Relaxed point defects in La23Pt7Cd4 (P63mc)

Each is one defect in a periodic cell, named by the atoms that it adds and removes. Nearby atoms may have rearranged, and its site needn't be the most stable one. Unless it was free, the lattice is the bulk crystal's, which may come from another functional.

One interstitial H atom (Cd8HLa46Pt14, net moment 1.1 μB), relaxed in r2SCAN with the lattice free:
69
Lattice="5.1268 8.8666 0.0093 5.1268 -8.8666 -0.0093 0 -0.0244 -23.3189" pbc="T T T"
La 3.303 -1.954 -23.299
La 6.954 -1.954 -23.299
H 5.129 -1.545 -21.84
Pt 2.166 1.252 -21.721
Pt 8.091 1.252 -21.721
Pt 5.129 6.328 -21.724
La 5.129 0.742 -21.211
La 3.161 4.084 -21.194
La 7.097 4.084 -21.194
La 5.129 -6.591 -20.05
La 1.943 -1.134 -20.022
La 8.315 -1.134 -20.022
La 5.129 -2.922 -19.809
Pt 2.89 -4.245 -18.215
Pt 7.368 -4.245 -18.215
Pt 5.129 -0.371 -18.213
La 5.129 5.206 -18.054
La 3.161 1.815 -18.048
La 7.097 1.815 -18.048
Cd 5.129 -8.869 -17.371
La 5.129 -5.338 -16.578
La 3.067 -1.774 -16.566
La 7.191 -1.774 -16.566
La 5.129 0.731 -14.909
La 3.21 4.052 -14.907
La 7.048 4.052 -14.907
Pt 5.129 -2.967 -14.754
Cd 1.623 0.926 -14.733
Cd 8.634 0.926 -14.733
Cd 5.129 6.992 -14.721
La 5.129 -5.236 -12.804
La 3.161 -1.831 -12.796
La 7.097 -1.831 -12.796
La 5.129 -8.872 -11.704
La 3.253 1.862 -11.722
La 7.005 1.862 -11.722
La 5.129 5.12 -11.722
Pt 5.129 -6.363 -10.069
Pt 2.181 -1.27 -10.069
Pt 8.077 -1.27 -10.069
La 3.181 -4.094 -9.554
La 7.077 -4.094 -9.554
La 5.129 -0.724 -9.55
La 1.976 1.123 -8.386
La 8.281 1.123 -8.386
La 5.129 6.578 -8.38
La 5.129 2.937 -8.095
Pt 5.129 0.351 -6.551
Pt 2.884 4.227 -6.546
Pt 7.373 4.227 -6.546
La 5.129 -5.251 -6.409
La 3.155 -1.836 -6.406
La 7.103 -1.836 -6.406
Cd 5.129 8.847 -5.703
La 3.067 1.743 -4.899
La 7.191 1.743 -4.899
La 5.129 5.31 -4.895
La 3.207 -4.064 -3.265
La 7.05 -4.064 -3.265
La 5.129 -0.772 -3.248
Cd 5.129 -7.051 -3.105
Cd 1.628 -0.971 -3.069
Cd 8.629 -0.971 -3.069
Pt 5.129 2.926 -3.081
La 3.164 1.784 -1.13
La 7.093 1.784 -1.13
La 5.129 5.186 -1.131
La 5.129 -5.264 -0.167
La 5.129 8.82 -0.027

One Cd vacancy (Cd7La46Pt14, net moment 0.3 μB), relaxed in r2SCAN:
67
Lattice="5.1203 8.8687 0 5.1203 -8.8687 0 0 0 -23.3324" pbc="T T T"
La 3.454 -1.994 -23.205
Pt 8.135 1.216 -21.779
Pt 2.207 1.244 -21.727
Pt 5.146 6.335 -21.727
La 5.157 0.693 -21.177
La 3.173 4.08 -21.208
La 7.098 4.056 -21.177
La 5.136 -6.609 -20.055
La 8.292 -1.144 -20.055
La 1.984 -1.145 -20.039
La 5.1 -2.944 -19.751
Pt 2.881 -4.254 -18.194
Pt 7.353 -4.245 -18.236
Pt 5.124 -0.369 -18.194
La 3.157 1.82 -18.045
La 7.105 1.81 -18.027
La 5.123 5.224 -18.045
Cd 0.003 -0.002 -17.371
La 5.127 -5.333 -16.559
La 7.182 -1.774 -16.559
La 3.059 -1.766 -16.545
La 5.106 0.744 -14.893
La 3.208 4.06 -14.887
La 7.029 4.074 -14.893
Pt 5.125 -2.959 -14.734
Cd 1.614 0.937 -14.715
Cd 8.627 0.931 -14.726
Cd 5.116 7.002 -14.715
La 5.123 -5.221 -12.779
La 3.152 -1.82 -12.775
La 7.083 -1.826 -12.779
La 10.232 0.005 -11.672
La 3.236 1.874 -11.702
La 7.015 1.862 -11.746
La 5.115 5.129 -11.702
Pt 5.103 -6.343 -10.047
Pt 2.167 -1.251 -10.049
Pt 8.045 -1.248 -10.047
La 3.154 -4.077 -9.534
La 7.059 -4.075 -9.518
La 5.108 -0.693 -9.534
La 1.942 1.139 -8.353
La 8.223 1.165 -8.387
La 5.105 6.617 -8.353
La 5.09 2.974 -8.065
Pt 5.085 0.38 -6.521
Pt 2.871 4.255 -6.5
Pt 7.334 4.275 -6.521
La 5.103 -5.229 -6.38
La 3.174 -1.833 -6.435
La 7.08 -1.805 -6.38
Cd 10.182 0.034 -5.739
La 3.015 1.766 -4.865
La 7.14 1.79 -4.871
La 5.098 5.375 -4.865
La 7.053 -4.072 -3.217
La 3.214 -4.041 -3.234
La 5.107 -0.763 -3.234
Cd 5.073 -6.943 -3.09
Cd 8.55 -0.922 -3.09
Pt 5.084 2.977 -3.062
La 3.265 1.811 -1.054
La 7.124 1.8 -1.104
La 5.185 5.135 -1.054
La 5.159 -5.268 -0.159
La 7.142 -1.834 -0.159
La 0.112 -0.064 -0.077
